Relaxed structures: Fm-3m KBr(100) on Pcca BiGaO3(100)

5 cells of KBr(100) on 2 of BiGaO3(100), with [031] along [001]; the film is strained by −0.6% and −4.5% in the plane and +0.6% along its normal. The learned potential PET-MAD placed the film on the substrate, for up to three pairs of terminations. DFT then relaxed up to 6 Å on each side of the interface, with the rest of the substrate held and the rest of the film rigid, and the same atoms of each slab alone.

The interface (28 Bi, 30 Br, 28 Ga, 30 K and 84 O atoms), relaxed in r2SCAN+rVV10:
200
Lattice="0 9.8779 0 -10.2863 0 0 0 0 50.4" pbc="T T F"
O -6.607 4.163 6.698
O -1.464 4.163 6.698
O -7.17 6.975 6.805
O -2.027 6.975 6.805
O -8.633 9.649 6.82
O -3.49 9.649 6.82
Bi -5.5 5.827 7.15
Bi -0.357 5.827 7.15
Bi -10.026 1.045 7.583
Bi -4.883 1.045 7.583
Ga -7.618 8.46 7.721
Ga -2.475 8.46 7.721
Ga -7.536 3.908 8.224
Ga -2.393 3.908 8.224
O -6.074 9.347 8.333
O -0.931 9.347 8.333
O -9.313 4.083 8.401
O -4.17 4.083 8.401
O -6.884 2.423 9.096
O -1.741 2.423 9.096
O -6.596 5.306 9.304
O -1.452 5.306 9.304
O -8.332 7.8 9.328
O -3.189 7.8 9.328
O -9.204 0.722 9.578
O -4.06 0.722 9.578
Bi -10.248 8.764 10.315
Bi -5.105 8.764 10.315
Ga -7.69 1.407 10.411
Ga -2.547 1.407 10.411
Bi -10.244 3.749 10.376
Bi -5.101 3.749 10.376
Ga -7.721 6.405 10.383
Ga -2.578 6.405 10.383
O -9.201 5.54 11.067
O -4.058 5.54 11.067
O -6.373 0.478 11.259
O -1.23 0.478 11.259
O -8.448 2.521 11.708
O -3.305 2.521 11.708
O -6.964 7.296 11.828
O -1.821 7.296 11.828
O -6.33 4.435 12.233
O -1.187 4.435 12.233
O -9.099 9.374 12.233
O -3.956 9.374 12.233
Bi -5.143 1.125 13.074
Bi 0 1.125 13.074
Ga -7.715 3.549 13.074
Ga -2.572 3.549 13.074
Bi -5.143 6.064 13.074
Bi 0 6.064 13.074
Ga -7.715 8.488 13.074
Ga -2.572 8.488 13.074
O -9.099 4.435 13.915
O -3.956 4.435 13.915
O -6.33 9.374 13.915
O -1.187 9.374 13.915
O -6.997 2.47 14.427
O -1.854 2.47 14.427
O -8.432 7.408 14.427
O -3.289 7.408 14.427
O -9.099 0.504 14.94
O -3.956 0.504 14.94
O -6.33 5.443 14.94
O -1.187 5.443 14.94
Ga -7.715 1.39 15.781
Ga -2.572 1.39 15.781
Bi -5.143 3.814 15.781
Bi 0 3.814 15.781
Ga -7.715 6.329 15.781
Ga -2.572 6.329 15.781
Bi -5.143 8.753 15.781
Bi 0 8.753 15.781
O -6.33 0.504 16.622
O -1.187 0.504 16.622
O -9.099 5.443 16.622
O -3.956 5.443 16.622
O -8.432 2.47 17.134
O -3.289 2.47 17.134
O -6.997 7.408 17.134
O -1.854 7.408 17.134
O -6.33 4.435 17.646
O -1.187 4.435 17.646
O -9.099 9.374 17.646
O -3.956 9.374 17.646
Bi -5.143 1.125 18.487
Bi 0 1.125 18.487
Ga -7.715 3.549 18.487
Ga -2.572 3.549 18.487
Bi -5.143 6.064 18.487
Bi 0 6.064 18.487
Ga -7.715 8.488 18.487
Ga -2.572 8.488 18.487
O -9.099 4.435 19.328
O -3.956 4.435 19.328
O -6.33 9.374 19.328
O -1.187 9.374 19.328
O -8.502 7.29 19.682
O -3.326 7.364 19.797
O -6.99 2.543 19.9
O -1.869 2.536 19.89
O -9.029 0.505 20.293
O -3.917 0.518 20.307
O -6.253 5.492 20.422
O -1.119 5.532 20.453
Ga -7.751 6.337 21.075
Ga -7.75 1.432 21.21
Ga -2.616 1.433 21.214
Bi -5.206 3.758 21.187
Bi -0.094 3.79 21.196
Ga -2.552 6.413 21.198
Bi -5.145 8.781 21.2
Bi -0.014 8.81 21.23
O -6.242 0.694 22.036
O -1.088 0.718 21.998
O -7.102 7.744 22.067
O -8.878 5.31 22.173
O -3.724 5.34 22.224
O -1.833 7.708 22.307
O -8.555 2.448 22.531
O -3.402 2.453 22.544
O -6.198 4.18 23.132
O -9.163 9.537 23.114
O -3.948 9.499 23.101
O -1.049 4.201 23.161
Ga -7.979 4.011 23.332
Ga -2.824 3.991 23.382
Ga -7.769 8.427 23.64
Ga -2.569 8.468 23.854
Bi -5.331 0.904 23.998
Bi -0.15 1.129 23.952
Bi -4.962 5.955 24.317
Bi -10.081 5.968 24.465
O -8.311 7.024 24.628
O -6.405 9.143 24.583
O -1.368 9.504 24.749
O -3.191 7.025 24.755
O -8.922 4.297 24.854
O -3.836 4.286 24.863
Br -8.293 1.223 26.671
K -7.154 8.261 26.971
K -4.602 2.661 27.064
Br -1.537 3.254 27.223
Br -5.905 5.453 27.239
K -2.851 6.261 27.22
Br -4.141 9.44 27.193
K -1.025 0.103 27.331
K -8.803 4.138 27.423
Br -10.129 6.993 27.395
K -8.029 1.304 30.361
Br -4.953 2.382 30.405
K -1.818 3.313 30.477
Br -2.881 6.295 30.523
Br -7.04 8.249 30.456
K -3.971 9.267 30.458
Br -0.834 0.314 30.554
Br -8.993 4.268 30.615
K -5.943 5.338 30.561
K -10.082 7.219 30.599
K -0.827 0.351 33.798
Br -8.027 1.338 33.798
K -4.941 2.326 33.798
Br -1.856 3.314 33.798
K -9.056 4.302 33.798
Br -5.97 5.29 33.798
K -2.884 6.277 33.798
Br -10.085 7.265 33.798
K -6.999 8.253 33.798
Br -3.913 9.241 33.798
Br -0.827 0.351 37.089
K -8.027 1.338 37.089
Br -4.941 2.326 37.089
K -1.856 3.314 37.089
Br -9.056 4.302 37.089
K -5.97 5.29 37.089
Br -2.884 6.277 37.089
K -10.085 7.265 37.089
Br -6.999 8.253 37.089
K -3.913 9.241 37.089
K -0.838 0.351 40.381
Br -8.035 1.34 40.372
K -4.952 2.327 40.381
Br -1.863 3.316 40.372
K -9.067 4.302 40.381
Br -5.978 5.292 40.372
K -2.895 6.278 40.381
Br -10.092 7.267 40.372
K -7.01 8.253 40.381
Br -3.92 9.243 40.372
K -8.033 1.333 43.647
K -1.861 3.309 43.647
K -5.976 5.284 43.647
K -10.09 7.26 43.647
K -3.918 9.236 43.647
Br -0.832 0.347 43.675
Br -4.946 2.322 43.675
Br -9.061 4.298 43.675
Br -2.889 6.273 43.675
Br -7.003 8.249 43.675

The strained slab of Fm-3m KBr(100) alone (30 Br and 30 K atoms), relaxed in r2SCAN+rVV10:
60
Lattice="0 9.8779 0 -10.2863 0 0 0 0 30.24" pbc="T T F"
K -0.825 0.356 6.916
Br -8.025 1.346 6.893
K -4.944 2.333 6.939
Br -1.854 3.323 6.892
K -9.056 4.305 6.927
Br -5.97 5.296 6.9
K -2.889 6.286 6.908
Br -10.089 7.27 6.89
K -6.999 8.256 6.918
Br -3.916 9.249 6.886
Br -0.822 0.358 10.192
K -8.024 1.34 10.186
Br -4.934 2.331 10.197
K -1.848 3.319 10.184
Br -9.055 4.305 10.2
K -5.966 5.296 10.191
Br -2.882 6.282 10.19
K -10.084 7.27 10.18
Br -6.997 8.255 10.192
K -3.907 9.241 10.181
K -0.828 0.349 13.477
Br -8.028 1.336 13.477
K -4.942 2.324 13.477
Br -1.856 3.312 13.477
K -9.057 4.3 13.477
Br -5.971 5.288 13.477
K -2.885 6.275 13.477
Br -10.085 7.263 13.477
K -6.999 8.251 13.477
Br -3.913 9.239 13.477
Br -0.828 0.349 16.769
K -8.028 1.336 16.769
Br -4.942 2.324 16.769
K -1.856 3.312 16.769
Br -9.057 4.3 16.769
K -5.971 5.288 16.769
Br -2.885 6.275 16.769
K -10.085 7.263 16.769
Br -6.999 8.251 16.769
K -3.913 9.239 16.769
K -0.838 0.349 20.06
Br -8.035 1.339 20.052
K -4.953 2.325 20.06
Br -1.864 3.314 20.052
K -9.067 4.3 20.06
Br -5.978 5.29 20.052
K -2.896 6.276 20.06
Br -10.093 7.265 20.052
K -7.01 8.252 20.06
Br -3.921 9.241 20.052
K -8.034 1.331 23.327
K -1.862 3.307 23.327
K -5.976 5.282 23.327
K -10.091 7.258 23.327
K -3.919 9.234 23.327
Br -0.832 0.345 23.355
Br -4.947 2.32 23.355
Br -9.061 4.296 23.355
Br -2.889 6.271 23.355
Br -7.004 8.247 23.355
